Relaxed point defects in Ti2Sn3O10 (Cmm2)

Each is one defect in a periodic cell, named by the atoms that it adds and removes. Nearby atoms may have rearranged, and its site needn't be the most stable one. Unless it was free, the lattice is the bulk crystal's, which may come from another functional.

Bi in place of one Sn atom (BiO80Sn23Ti16, charge +1), loosely relaxed in r2SCAN:
120
Lattice="6.6335 -6.6432 0 -6.6335 -6.6432 0 0 0 -15.5515" pbc="T T T"
Ti 0.001 -13.278 -15.54
Ti 0.001 -6.649 -15.541
Ti -3.31 -3.32 -15.547
Ti 3.313 -3.32 -15.547
O 0.001 -12.041 -14.036
Sn 0.002 -9.963 -14.029
O -3.319 -8.719 -14.037
O 3.322 -8.719 -14.037
O 0.001 -7.886 -14.036
Sn -3.315 -6.642 -14.034
Sn 3.319 -6.642 -14.036
O 0.001 -5.397 -14.037
O -3.312 -4.564 -14.038
O 3.316 -4.563 -14.038
Sn 0.002 -3.32 -14.035
O 0.002 -1.242 -14.037
Ti -3.319 -9.962 -12.534
O -1.351 -9.964 -12.5
O 1.354 -9.964 -12.501
O -4.666 -6.641 -12.496
O -1.965 -6.64 -12.496
Ti 0.002 -6.634 -12.535
O 1.969 -6.64 -12.497
O 4.668 -6.641 -12.498
Ti -3.312 -3.321 -12.534
O -1.347 -3.322 -12.497
O 1.349 -3.322 -12.497
Ti 0.002 -0.003 -12.534
O 0 -12.008 -10.999
Sn 0.003 -9.964 -10.956
O -3.317 -8.693 -10.995
O 3.319 -8.69 -10.995
O 0.002 -7.921 -11.002
O 0.002 -5.373 -10.992
O -3.314 -4.589 -10.993
O 3.317 -4.591 -10.993
O 0 -1.272 -10.996
Sn -3.316 -6.64 -10.936
Sn 3.32 -6.64 -10.938
Sn 0.002 -3.322 -10.941
Sn 0.003 -13.278 -9.384
Sn -0.001 -6.662 -9.382
Sn -3.31 -3.316 -9.375
Sn 3.312 -3.32 -9.374
O -1.269 -9.962 -9.323
O 1.271 -9.961 -9.322
O -4.588 -6.64 -9.314
O -2.044 -6.645 -9.313
O 2.047 -6.645 -9.311
O 4.59 -6.639 -9.312
O -1.265 -3.32 -9.311
O 1.266 -3.32 -9.311
Ti -0.003 -10.003 -7.87
O 0.001 -11.956 -7.768
O -3.32 -8.645 -7.764
O 3.322 -8.638 -7.765
O 0.002 -7.965 -7.757
Ti -3.318 -6.646 -7.799
Ti 3.315 -6.646 -7.809
O 0.002 -5.312 -7.776
O -3.314 -4.636 -7.765
O 3.315 -4.642 -7.765
Ti 0.001 -3.337 -7.823
O 0.001 -1.327 -7.777
O -1.339 -9.965 -6.412
O 1.344 -9.964 -6.412
O -4.644 -6.648 -6.382
O -1.993 -6.635 -6.383
Ti 0.008 -6.625 -6.372
O 1.991 -6.635 -6.379
O 4.65 -6.649 -6.377
O -1.315 -3.319 -6.376
O 1.318 -3.32 -6.376
Ti -0.013 -0.069 -6.359
Ti -3.271 -3.328 -6.34
Ti 3.273 -3.322 -6.34
O 0.002 -12.048 -4.797
Bi -0.001 -9.969 -4.805
O -3.304 -8.698 -4.811
O 3.304 -8.696 -4.81
O 0 -7.886 -4.797
Sn -3.316 -6.643 -4.795
Sn 3.318 -6.641 -4.795
O 0 -5.379 -4.816
O -3.327 -4.585 -4.81
O 3.33 -4.587 -4.808
Sn 0.001 -3.332 -4.792
O 0.002 -1.27 -4.817
O -4.606 -6.651 -3.187
O 4.609 -6.652 -3.186
O -2.027 -6.635 -3.186
O 2.029 -6.634 -3.186
Sn -3.287 -3.314 -3.165
O -1.275 -3.32 -3.185
O 1.278 -3.319 -3.186
Sn 3.29 -3.318 -3.166
O -1.304 -9.962 -3.148
O 1.307 -9.967 -3.149
Sn 0.001 -6.608 -3.15
Sn 0.001 -0.026 -3.146
Sn -3.315 -6.641 -1.583
Sn 3.318 -6.64 -1.583
Sn 0.002 -3.318 -1.572
O 0.002 -12.014 -1.53
Sn 0.001 -9.961 -1.549
O -3.317 -8.695 -1.532
O 3.319 -8.694 -1.531
O 0.002 -7.909 -1.533
O 0.001 -5.363 -1.517
O -3.314 -4.587 -1.533
O 3.318 -4.587 -1.533
O 0.003 -1.274 -1.517
O -1.349 -9.961 -0.012
O 1.352 -9.962 -0.012
O -4.664 -6.638 -0.023
O -1.967 -6.645 -0.023
O 1.969 -6.644 -0.024
O 4.667 -6.639 -0.024
O -1.348 -3.319 -0.02
O 1.351 -3.319 -0.02

Bi in place of one Sn atom (BiO80Sn23Ti16, charge -1), loosely relaxed in r2SCAN:
120
Lattice="6.6335 -6.6432 0 -6.6335 -6.6432 0 0 0 -15.5515" pbc="T T T"
Ti -3.313 -9.965 -15.535
O -1.352 -9.922 -15.542
O 1.358 -9.923 -15.543
Ti -6.631 -6.645 -15.533
O -1.955 -6.643 -15.538
Ti 0.002 -6.641 -15.514
O 1.959 -6.644 -15.539
O -1.352 -3.357 -15.545
O 1.358 -3.354 -15.545
Ti -3.314 -3.321 -15.535
O 0.003 -12.029 -13.952
Sn 0.003 -9.973 -14.013
O -3.328 -8.72 -14.019
O 3.335 -8.72 -14.019
O 0.003 -7.889 -14.02
Sn -3.329 -6.644 -14.012
Sn 3.334 -6.643 -14.015
O 0.003 -5.396 -14.02
O -3.329 -4.568 -14.021
O 3.335 -4.567 -14.021
Sn 0.003 -3.313 -14.015
O 0.002 -1.258 -13.953
Ti -3.314 -9.965 -12.519
O -1.349 -9.948 -12.48
O 1.355 -9.947 -12.481
Ti -6.63 -6.643 -12.525
O -4.654 -6.644 -12.467
O -1.961 -6.643 -12.494
Ti 0.003 -6.644 -12.514
O 1.968 -6.644 -12.493
O 4.659 -6.643 -12.468
Ti -3.313 -3.322 -12.519
O -1.348 -3.34 -12.481
O 1.355 -3.339 -12.482
O 0.004 -12.005 -10.982
O -3.315 -8.693 -10.991
O 3.323 -8.693 -10.992
O 0.003 -7.912 -10.996
O 0.004 -5.374 -10.996
O -3.316 -4.595 -10.991
O 3.322 -4.594 -10.992
O 0.003 -1.282 -10.982
Sn 0.005 -9.962 -10.928
Sn -3.295 -6.644 -10.927
Sn 3.303 -6.644 -10.925
Sn 0.005 -3.325 -10.927
Sn -3.312 -9.966 -9.37
Sn -6.63 -6.643 -9.386
Sn 0.005 -6.643 -9.366
Sn -3.311 -3.322 -9.37
O -1.27 -9.944 -9.32
O 1.28 -9.944 -9.32
O -4.572 -6.644 -9.32
O -2.033 -6.643 -9.316
O 2.041 -6.643 -9.315
O 4.581 -6.643 -9.319
O -1.27 -3.342 -9.319
O 1.28 -3.342 -9.319
O 0.005 -11.95 -7.835
Ti 0.006 -10.012 -7.806
O -3.327 -8.641 -7.773
O 3.337 -8.64 -7.773
O 0.004 -7.963 -7.765
Ti -3.342 -6.645 -7.803
Ti 3.349 -6.645 -7.801
O 0.005 -5.321 -7.764
O -3.328 -4.647 -7.771
O 3.336 -4.647 -7.771
Ti 0.006 -3.276 -7.805
O 0.005 -1.336 -7.833
O -1.326 -9.944 -6.4
O 1.336 -9.943 -6.4
O -4.609 -6.646 -6.379
O -1.976 -6.643 -6.396
Ti 0.003 -6.642 -6.382
O 1.983 -6.644 -6.397
O 4.619 -6.646 -6.379
O -1.326 -3.338 -6.397
O 1.336 -3.337 -6.397
Ti -3.312 -9.966 -6.347
Ti -6.628 -6.645 -6.326
Ti -3.313 -3.322 -6.346
O 0.004 -11.944 -5.035
O 0.004 -1.33 -5.013
Sn 0.004 -9.927 -4.811
O -3.269 -8.704 -4.814
O 3.279 -8.704 -4.813
O 0.004 -7.908 -4.806
Sn -3.243 -6.645 -4.801
Sn 3.251 -6.645 -4.802
O 0.005 -5.372 -4.81
O -3.277 -4.586 -4.814
O 3.285 -4.586 -4.813
Sn 0.004 -3.35 -4.808
Bi 0.006 -13.263 -3.158
Sn -3.312 -9.966 -3.167
O -1.273 -10.029 -3.175
O 1.281 -10.03 -3.175
O -4.433 -6.659 -3.186
O 4.442 -6.658 -3.184
O -1.967 -6.638 -3.169
Sn 0.005 -6.635 -3.167
O 1.977 -6.64 -3.169
Sn -3.313 -3.323 -3.167
O -1.275 -3.267 -3.175
O 1.283 -3.264 -3.175
Sn 0.003 -9.929 -1.553
Sn -3.26 -6.645 -1.56
Sn 3.267 -6.645 -1.558
Sn 0.004 -3.347 -1.556
O -3.282 -8.704 -1.517
O 3.29 -8.705 -1.517
O 0.003 -7.902 -1.513
O 0.005 -5.377 -1.508
O -3.289 -4.586 -1.517
O 3.296 -4.585 -1.517
O 0.002 -11.941 -1.276
O 0.001 -1.332 -1.298
O -4.634 -6.647 -0.01
O 4.641 -6.646 -0.009

Bi in place of one Sn atom (BiO160Sn47Ti32, atomic moments summing to 0.9 μB), relaxed in r2SCAN:
240
Lattice="0 13.2865 0 -13.267 6.6432 0 0 0 15.5515" pbc="T T T"
Ti -3.318 3.325 0.004
O -8.581 6.642 0.003
Ti -6.616 6.644 0.005
Ti 0 6.643 0.016
Ti -9.95 9.967 0.003
Ti -3.317 9.961 0.003
Ti -6.652 13.285 0.005
O -4.687 13.286 0.003
Ti 0 13.285 0.044
Ti -9.949 16.603 0.004
O -3.317 2.079 1.516
Sn -6.634 3.321 1.521
Sn 0 3.32 1.526
O -3.324 4.568 1.519
O -6.623 5.398 1.518
O 0 5.4 1.52
Sn -9.952 6.643 1.528
Sn -3.314 6.643 1.524
O -6.623 7.888 1.518
O 0 7.886 1.52
O -9.95 8.722 1.516
O -3.322 8.717 1.518
Sn -6.634 9.964 1.521
Sn 0 9.965 1.527
O -9.945 11.211 1.518
O -3.318 11.206 1.517
O -6.645 12.04 1.518
Sn -9.954 13.285 1.524
Sn -3.315 13.286 1.528
O -6.645 14.531 1.518
O -9.944 15.36 1.519
O -9.95 17.849 1.517
O 0 1.25 1.558
O 0 12.036 1.558
Ti 0 0 3.042
Ti -3.319 3.322 3.025
Ti -6.63 6.642 3.024
Ti 0 6.643 3.028
Ti -9.949 9.965 3.025
Ti -3.319 9.964 3.025
Ti -6.638 13.286 3.024
Ti -9.949 16.607 3.025
O -5.287 3.319 3.059
O -1.35 3.328 3.062
O -11.295 6.643 3.069
O -8.598 6.642 3.058
O -4.663 6.643 3.06
O -1.967 6.642 3.061
O -11.918 9.971 3.062
O -7.98 9.961 3.059
O -5.287 9.967 3.059
O -1.35 9.957 3.062
O -11.3 13.286 3.061
O -8.605 13.285 3.06
O -4.67 13.286 3.058
O -1.973 13.286 3.069
O -11.918 16.6 3.062
O -7.98 16.61 3.059
O 0 1.277 4.558
O -3.32 2.05 4.555
Sn -6.634 3.321 4.624
Sn 0 3.325 4.623
O -3.321 4.594 4.555
O -6.63 5.371 4.555
O -0.001 5.373 4.555
Sn -9.941 6.642 4.625
Sn -3.318 6.643 4.624
O -6.63 7.914 4.555
O 0 7.913 4.555
O -9.947 8.693 4.555
O -3.32 8.691 4.555
Sn -6.634 9.964 4.624
Sn 0 9.96 4.623
O -9.947 11.237 4.555
O -3.321 11.235 4.555
O -6.637 12.014 4.555
O -0.001 12.008 4.558
Sn -9.95 13.285 4.624
Sn -3.326 13.286 4.625
O -6.637 14.557 4.555
O -9.947 15.334 4.555
O -9.947 17.878 4.555
Sn 0 0 6.169
O -5.362 3.318 6.239
Sn -3.319 3.322 6.182
O -1.275 3.33 6.235
O -11.217 6.642 6.234
O -8.674 6.642 6.241
Sn -6.632 6.642 6.182
O -4.587 6.643 6.239
O -2.044 6.643 6.237
Sn 0 6.642 6.179
O -11.993 9.974 6.235
Sn -9.949 9.965 6.182
O -7.905 9.961 6.239
O -5.363 9.967 6.239
Sn -3.319 9.963 6.182
O -1.275 9.954 6.235
O -11.224 13.285 6.237
O -8.681 13.285 6.239
Sn -6.636 13.286 6.182
O -4.594 13.286 6.241
O -2.051 13.286 6.234
O -11.993 16.598 6.235
Sn -9.948 16.605 6.182
O -7.905 16.61 6.239
Ti 0 3.316 7.746
Ti 0 9.969 7.746
O -0.001 1.328 7.752
O -3.316 2 7.786
Ti -6.634 3.321 7.754
O -3.322 4.648 7.784
O -6.622 5.318 7.785
O 0 5.32 7.782
Ti -9.959 6.642 7.75
Ti -3.314 6.643 7.75
O -6.622 7.968 7.784
O -0.001 7.965 7.781
O -9.951 8.642 7.786
O -3.321 8.637 7.784
Ti -6.634 9.964 7.754
O -9.946 11.29 7.784
O -3.317 11.286 7.786
O -6.645 11.96 7.784
O 0 11.957 7.752
Ti -9.954 13.285 7.75
Ti -3.309 13.286 7.75
O -6.646 14.61 7.785
O -9.946 15.279 7.784
O -9.951 17.928 7.786
O -5.31 3.321 9.173
Ti -3.318 3.324 9.21
O -1.327 3.338 9.163
O -11.256 6.641 9.176
O -8.602 6.642 9.152
Ti -6.614 6.643 9.209
O -4.629 6.643 9.177
O -1.987 6.643 9.17
Ti 0 6.643 9.197
O -1.326 9.948 9.164
O -11.941 9.982 9.163
Ti -9.95 9.966 9.21
O -7.958 9.964 9.173
O -5.31 9.964 9.173
Ti -3.317 9.961 9.21
O -11.281 13.285 9.17
O -8.639 13.285 9.177
Ti -6.654 13.284 9.209
O -4.666 13.286 9.152
O -2.012 13.285 9.176
Ti 0 13.285 9.183
O -11.941 16.592 9.163
Ti -9.95 16.604 9.21
O -7.957 16.607 9.172
O 0 1.312 10.618
O 0 11.976 10.622
O -3.332 2.052 10.735
Sn -0.001 3.349 10.749
O -3.306 4.59 10.745
O -6.62 5.373 10.737
O -0.001 5.38 10.743
Sn -9.887 6.642 10.742
O -6.62 7.912 10.737
O 0 7.907 10.742
O -9.936 8.695 10.735
O -3.305 8.695 10.745
Sn 0.001 9.939 10.749
O -9.963 11.233 10.745
O -3.333 11.233 10.735
O -6.647 12.016 10.737
Sn -3.381 13.285 10.742
O -6.648 14.555 10.737
O -9.961 15.338 10.745
O -9.935 17.875 10.734
Sn -6.634 3.321 10.759
Sn -3.303 6.643 10.759
Sn -6.634 9.964 10.759
Sn -9.965 13.285 10.759
Bi 0 0.004 12.392
O -5.345 3.319 12.37
Sn -3.319 3.316 12.383
O -1.284 3.28 12.37
O -11.124 6.639 12.369
O -8.614 6.643 12.373
Sn -6.603 6.642 12.383
O -4.587 6.643 12.369
O -2.02 6.643 12.37
Sn 0 6.645 12.383
O -11.985 9.924 12.37
Sn -9.951 9.958 12.383
O -7.923 9.963 12.37
O -5.345 9.965 12.37
Sn -3.317 9.97 12.383
O -1.282 10.003 12.37
O -11.247 13.286 12.37
O -8.68 13.285 12.369
Sn -6.664 13.286 12.383
O -4.653 13.286 12.373
O -2.144 13.283 12.369
O -11.983 16.646 12.37
Sn -9.949 16.613 12.383
O -7.922 16.609 12.37
O -3.329 2.053 14.031
Sn -6.634 3.321 13.972
Sn -0.002 3.349 13.982
O -3.308 4.59 14.019
O -6.62 5.373 14.029
O -0.001 5.382 14.021
Sn -9.893 6.641 13.993
Sn -3.304 6.643 13.973
O -6.62 7.912 14.028
O 0 7.905 14.022
O -9.939 8.695 14.031
O -3.307 8.695 14.019
Sn -6.634 9.964 13.972
O -9.96 11.233 14.019
O -3.33 11.233 14.031
O -6.648 12.016 14.028
Sn -9.963 13.286 13.973
Sn -3.375 13.287 13.993
O -6.648 14.555 14.029
O -9.958 15.338 14.019
Sn -13.266 16.582 13.982
O -9.937 17.874 14.031
O -0.001 1.316 14.162
O 0 11.972 14.158
O -5.287 3.322 15.532
O -1.351 3.349 15.541
O -11.279 6.641 15.534
O -4.652 6.643 15.53
O -1.964 6.643 15.535
O -1.35 9.94 15.54
O -11.917 9.991 15.54
O -7.981 9.965 15.532
O -5.287 9.964 15.532
O -11.304 13.286 15.535
O -8.615 13.285 15.53
O -1.988 13.286 15.534
O -11.916 16.582 15.541
O -7.98 16.607 15.532

Rh in place of one Sn atom (O80RhSn23Ti16, charge -1), loosely relaxed in r2SCAN:
120
Lattice="6.6335 -6.6432 0 -6.6335 -6.6432 0 0 0 -15.5515" pbc="T T T"
O 0.002 -12.04 -14.04
Sn 0.002 -9.963 -14.035
O -3.31 -8.719 -14.044
O 3.312 -8.719 -14.044
O 0.001 -7.885 -14.04
Sn -3.315 -6.642 -14.037
Sn 3.318 -6.642 -14.037
O 0.001 -5.396 -14.04
O -3.321 -4.565 -14.045
O 3.323 -4.565 -14.045
Sn 0.001 -3.319 -14.038
O 0.001 -1.243 -14.04
Ti 0.001 -13.277 -12.522
Ti -3.31 -9.962 -12.528
O -1.342 -9.964 -12.487
O 1.345 -9.964 -12.487
Ti 3.312 -9.963 -12.528
O -4.662 -6.641 -12.5
O -1.969 -6.641 -12.5
Ti 0.001 -6.647 -12.522
O 1.971 -6.641 -12.5
O 4.665 -6.641 -12.5
O -1.348 -3.32 -12.502
O 1.35 -3.32 -12.502
O 0.001 -12.023 -10.996
O -3.316 -8.693 -11.006
O 3.318 -8.692 -11.005
O 0.001 -7.904 -10.996
O 0.001 -5.37 -11.002
O -3.315 -4.591 -11.006
O 3.317 -4.592 -11.006
O 0.001 -1.27 -11.002
Sn 0.002 -9.963 -10.895
Sn -3.315 -6.642 -10.932
Sn 3.319 -6.642 -10.933
Sn 0.002 -3.319 -10.931
Sn -3.3 -9.964 -9.367
Sn 3.302 -9.964 -9.367
Sn 0 -6.633 -9.356
Sn 0.002 -0.01 -9.354
O -1.27 -9.964 -9.3
O 1.272 -9.965 -9.3
O -4.586 -6.636 -9.322
O -2.045 -6.646 -9.322
O 2.047 -6.646 -9.321
O 4.588 -6.636 -9.321
O -1.279 -3.32 -9.324
O 1.281 -3.319 -9.324
O 0.001 -11.963 -7.756
O -3.322 -8.639 -7.767
O 3.323 -8.637 -7.767
O 0.002 -7.963 -7.757
Ti -3.317 -6.646 -7.792
Ti 3.316 -6.646 -7.797
O 0.002 -5.311 -7.771
O -3.309 -4.644 -7.764
O 3.311 -4.645 -7.765
Ti 0.001 -3.34 -7.792
O 0.001 -1.323 -7.767
Ti 0.001 -9.984 -7.67
O -1.349 -9.963 -6.36
O 1.352 -9.964 -6.359
O -4.633 -6.641 -6.383
O -1.995 -6.649 -6.384
O 1.998 -6.648 -6.383
O 4.636 -6.641 -6.383
O -1.316 -3.319 -6.373
O 1.319 -3.32 -6.373
Ti -0.003 -13.266 -6.311
Ti 0.003 -6.712 -6.31
Ti -3.314 -3.323 -6.336
Ti 3.316 -3.323 -6.337
O 0.001 -12.001 -4.836
Rh 0.001 -9.969 -4.809
O -3.341 -8.688 -4.817
O 3.342 -8.688 -4.817
O 0.001 -7.932 -4.828
Sn -3.314 -6.643 -4.797
Sn 3.318 -6.642 -4.797
O 0 -5.384 -4.799
O -3.287 -4.596 -4.818
O 3.29 -4.596 -4.817
Sn 0.001 -3.328 -4.789
O 0.002 -1.263 -4.798
Sn 0.001 -13.244 -3.183
Sn -3.285 -9.963 -3.189
O -1.272 -9.969 -3.212
O 1.273 -9.97 -3.212
Sn 3.287 -9.963 -3.189
O -2.028 -6.655 -3.183
Sn 0.001 -6.67 -3.179
O 2.031 -6.654 -3.183
O -4.603 -6.629 -3.184
O 4.606 -6.63 -3.185
O -1.3 -3.32 -3.183
O 1.302 -3.321 -3.183
Sn 0.001 -9.962 -1.616
Sn -3.316 -6.642 -1.589
Sn 3.319 -6.642 -1.589
Sn 0.001 -3.317 -1.596
O 0.001 -12.016 -1.518
O -3.307 -8.695 -1.536
O 3.309 -8.695 -1.536
O 0.002 -7.908 -1.521
O 0.001 -5.377 -1.535
O -3.323 -4.588 -1.536
O 3.327 -4.588 -1.536
O 0.002 -1.258 -1.54
Ti -3.308 -9.964 -0.011
O -1.344 -9.962 -0.03
O 1.346 -9.962 -0.031
Ti 3.31 -9.963 -0.011
O 4.664 -6.65 -0.026
O -4.661 -6.65 -0.026
O -1.97 -6.635 -0.026
Ti 0.001 -6.632 -0.008
O 1.972 -6.635 -0.026
O -1.346 -3.317 -0.03
O 1.348 -3.318 -0.03
Ti 0.001 -0.008 -0.008

Rh in place of one Sn atom (O80RhSn23Ti16, charge +1, atomic moments summing to 1.9 μB), loosely relaxed in r2SCAN:
120
Lattice="6.6335 -6.6432 0 -6.6335 -6.6432 0 0 0 -15.5515" pbc="T T T"
O 0.001 -12.043 -14.041
Sn 0.001 -9.963 -14.037
O -3.313 -8.721 -14.043
O 3.315 -8.721 -14.044
O 0.001 -7.884 -14.041
Sn -3.316 -6.642 -14.037
Sn 3.318 -6.642 -14.038
O 0.001 -5.397 -14.043
O -3.319 -4.564 -14.045
O 3.32 -4.564 -14.045
Sn 0.002 -3.32 -14.037
O 0.001 -1.244 -14.043
Ti -3.313 -9.963 -12.531
O -1.348 -9.964 -12.496
O 1.35 -9.965 -12.496
Ti 3.315 -9.964 -12.532
Ti -6.632 -6.642 -12.538
O -4.665 -6.644 -12.497
O -1.967 -6.64 -12.497
Ti 0.001 -6.641 -12.539
O 1.969 -6.64 -12.497
O 4.667 -6.644 -12.498
O -1.348 -3.322 -12.497
O 1.35 -3.322 -12.497
O 0.001 -12.011 -11
O -3.316 -8.693 -10.99
O 3.318 -8.692 -10.99
O 0.001 -7.918 -11
O 0.001 -5.372 -10.987
O -3.316 -4.591 -10.99
O 3.318 -4.592 -10.989
O 0 -1.271 -10.989
Sn 0.002 -9.964 -10.93
Sn -3.315 -6.642 -10.935
Sn 3.319 -6.642 -10.935
Sn 0.001 -3.321 -10.936
Sn 0.002 -13.267 -9.38
Sn -3.305 -9.964 -9.365
Sn 3.307 -9.963 -9.365
Sn 0 -6.666 -9.378
O -1.264 -9.963 -9.299
O 1.267 -9.963 -9.3
O -4.586 -6.642 -9.305
O -2.046 -6.641 -9.304
O 2.048 -6.641 -9.304
O 4.588 -6.642 -9.304
O -1.271 -3.321 -9.298
O 1.273 -3.321 -9.299
O 0.001 -11.946 -7.752
Ti 0 -9.982 -7.77
Ti -3.318 -6.644 -7.8
Ti 3.316 -6.644 -7.804
O 0.002 -5.326 -7.768
Ti 0.002 -3.339 -7.819
O 0.001 -1.312 -7.768
O -3.3 -8.646 -7.745
O 3.302 -8.644 -7.744
O 0.001 -7.979 -7.75
O -3.333 -4.636 -7.744
O 3.335 -4.638 -7.744
O -4.648 -6.637 -6.374
O -1.986 -6.648 -6.376
Ti 0.002 -6.635 -6.362
O 1.986 -6.647 -6.374
O 4.652 -6.636 -6.373
O -1.31 -3.319 -6.365
O 1.312 -3.32 -6.366
Ti -0.003 -0.046 -6.364
O -1.285 -9.964 -6.307
O 1.287 -9.963 -6.307
Ti -3.277 -3.322 -6.319
Ti 3.281 -3.322 -6.319
O 0.001 -11.906 -4.8
Rh 0.003 -9.969 -4.799
O -3.33 -8.692 -4.817
O 3.332 -8.691 -4.816
O 0.001 -8.019 -4.805
Sn -3.315 -6.642 -4.798
Sn 3.318 -6.642 -4.798
O 0.001 -5.419 -4.814
O -3.301 -4.591 -4.816
O 3.304 -4.592 -4.816
Sn 0.002 -3.328 -4.781
O 0.002 -1.225 -4.813
Sn 0.002 -13.256 -3.161
Sn -3.305 -9.962 -3.182
O -1.25 -9.962 -3.25
O 1.254 -9.963 -3.249
Sn 3.309 -9.962 -3.182
O -2.024 -6.665 -3.196
Sn 0.001 -6.669 -3.164
O 2.026 -6.664 -3.196
O -4.608 -6.619 -3.196
O 4.611 -6.62 -3.196
O -1.289 -3.319 -3.195
O 1.293 -3.32 -3.195
Sn 0.001 -9.962 -1.591
O 3.299 -8.696 -1.55
Sn -3.316 -6.641 -1.591
Sn 3.318 -6.642 -1.592
O -3.335 -4.587 -1.551
O 3.338 -4.587 -1.551
Sn 0.001 -3.32 -1.594
O 0.001 -12.004 -1.532
O -3.297 -8.696 -1.55
O 0.001 -7.922 -1.535
O 0.001 -5.379 -1.539
O 0.002 -1.261 -1.54
Ti -3.314 -9.964 -0.001
O -1.347 -9.963 -0.031
O 1.348 -9.963 -0.032
Ti 3.316 -9.964 -0.001
O -4.663 -6.649 -0.03
O -1.969 -6.635 -0.03
Ti 0.001 -6.632 -0.002
O 1.971 -6.635 -0.031
O 4.665 -6.65 -0.031
O -1.346 -3.32 -0.033
O 1.349 -3.32 -0.033
Ti 0.001 -0.009 0

Rh in place of one Sn atom (O80RhSn23Ti16, atomic moments summing to 1 μB), loosely relaxed in r2SCAN:
120
Lattice="6.6335 -6.6432 0 -6.6335 -6.6432 0 0 0 -15.5515" pbc="T T T"
O 0.001 -12.043 -14.041
Sn 0.001 -9.963 -14.035
O -3.312 -8.72 -14.042
O 3.314 -8.72 -14.042
O 0.001 -7.885 -14.04
Sn -3.315 -6.643 -14.037
Sn 3.318 -6.643 -14.037
O 0.001 -5.397 -14.042
O -3.32 -4.565 -14.043
O 3.322 -4.565 -14.043
Sn 0.001 -3.321 -14.039
O 0.001 -1.245 -14.042
Ti 0.001 -13.28 -12.534
Ti -3.312 -9.964 -12.529
O -1.346 -9.964 -12.491
O 1.348 -9.964 -12.491
Ti 3.314 -9.964 -12.528
O -4.664 -6.644 -12.498
O -1.967 -6.641 -12.499
Ti 0.001 -6.646 -12.533
O 1.97 -6.641 -12.498
O 4.666 -6.644 -12.499
O -1.347 -3.321 -12.499
O 1.349 -3.321 -12.499
O 0.001 -12.016 -11.004
O -3.317 -8.693 -10.997
O 3.319 -8.692 -10.997
O 0.001 -7.911 -11.002
O 0.001 -5.371 -10.994
O -3.315 -4.592 -10.997
O 3.316 -4.592 -10.996
O 0.001 -1.27 -10.994
Sn 0.001 -9.963 -10.912
Sn -3.315 -6.642 -10.935
Sn 3.318 -6.642 -10.935
Sn 0.001 -3.32 -10.932
Sn 0.001 -13.275 -9.374
Sn -3.3 -9.964 -9.365
Sn 3.302 -9.964 -9.365
Sn 0.001 -6.654 -9.372
O -1.266 -9.964 -9.301
O 1.268 -9.964 -9.301
O -4.586 -6.64 -9.313
O -2.046 -6.643 -9.313
O 2.048 -6.644 -9.313
O 4.588 -6.64 -9.313
O -1.275 -3.32 -9.308
O 1.277 -3.32 -9.307
O 0.001 -11.956 -7.764
O -3.315 -8.64 -7.756
O 3.318 -8.64 -7.755
O 0.001 -7.966 -7.76
Ti -3.317 -6.644 -7.8
Ti 3.317 -6.644 -7.801
O 0.001 -5.321 -7.769
O -3.315 -4.643 -7.754
O 3.318 -4.644 -7.754
Ti 0.001 -3.343 -7.806
O 0.001 -1.313 -7.767
Ti 0.001 -9.979 -7.708
O -1.988 -6.652 -6.377
O 1.99 -6.652 -6.377
O -4.642 -6.634 -6.376
O 4.645 -6.634 -6.376
O -1.313 -3.318 -6.369
O 1.316 -3.319 -6.369
Ti 0 -0.019 -6.356
O -1.32 -9.963 -6.341
O 1.322 -9.963 -6.341
Ti 0.001 -6.663 -6.345
Ti -3.303 -3.322 -6.326
Ti 3.305 -3.322 -6.326
O 0.001 -11.935 -4.815
Rh 0.001 -9.97 -4.792
O -3.338 -8.69 -4.815
O 3.34 -8.69 -4.815
O 0.001 -7.989 -4.818
Sn -3.315 -6.642 -4.797
Sn 3.318 -6.642 -4.796
O 0.001 -5.406 -4.809
O -3.293 -4.593 -4.815
O 3.295 -4.593 -4.816
Sn 0.002 -3.325 -4.786
O 0.001 -1.234 -4.811
Sn 0.001 -13.24 -3.174
Sn -3.295 -9.963 -3.183
O -1.263 -9.965 -3.224
O 1.265 -9.965 -3.224
Sn 3.298 -9.963 -3.183
O -2.026 -6.661 -3.19
Sn 0.001 -6.68 -3.174
O 2.029 -6.66 -3.19
O -4.605 -6.624 -3.19
O 4.608 -6.624 -3.19
O -1.293 -3.32 -3.19
O 1.296 -3.32 -3.19
Sn 0.001 -9.962 -1.6
Sn -3.315 -6.642 -1.59
Sn 3.318 -6.642 -1.59
Sn 0.001 -3.319 -1.593
O 0.002 -12.009 -1.521
O -3.303 -8.696 -1.542
O 3.305 -8.696 -1.542
O 0.002 -7.916 -1.524
O 0.001 -5.379 -1.542
O -3.328 -4.588 -1.542
O 3.331 -4.588 -1.542
O 0.002 -1.259 -1.544
Ti -3.311 -9.964 -0.004
O -1.346 -9.963 -0.028
O 1.348 -9.963 -0.028
Ti 3.313 -9.964 -0.004
O -4.661 -6.651 -0.028
O 4.664 -6.651 -0.028
O -1.969 -6.635 -0.028
Ti 0.001 -6.631 -0.006
O 1.972 -6.635 -0.028
O -1.347 -3.319 -0.031
O 1.349 -3.319 -0.031
Ti 0.001 -0.011 -0.007
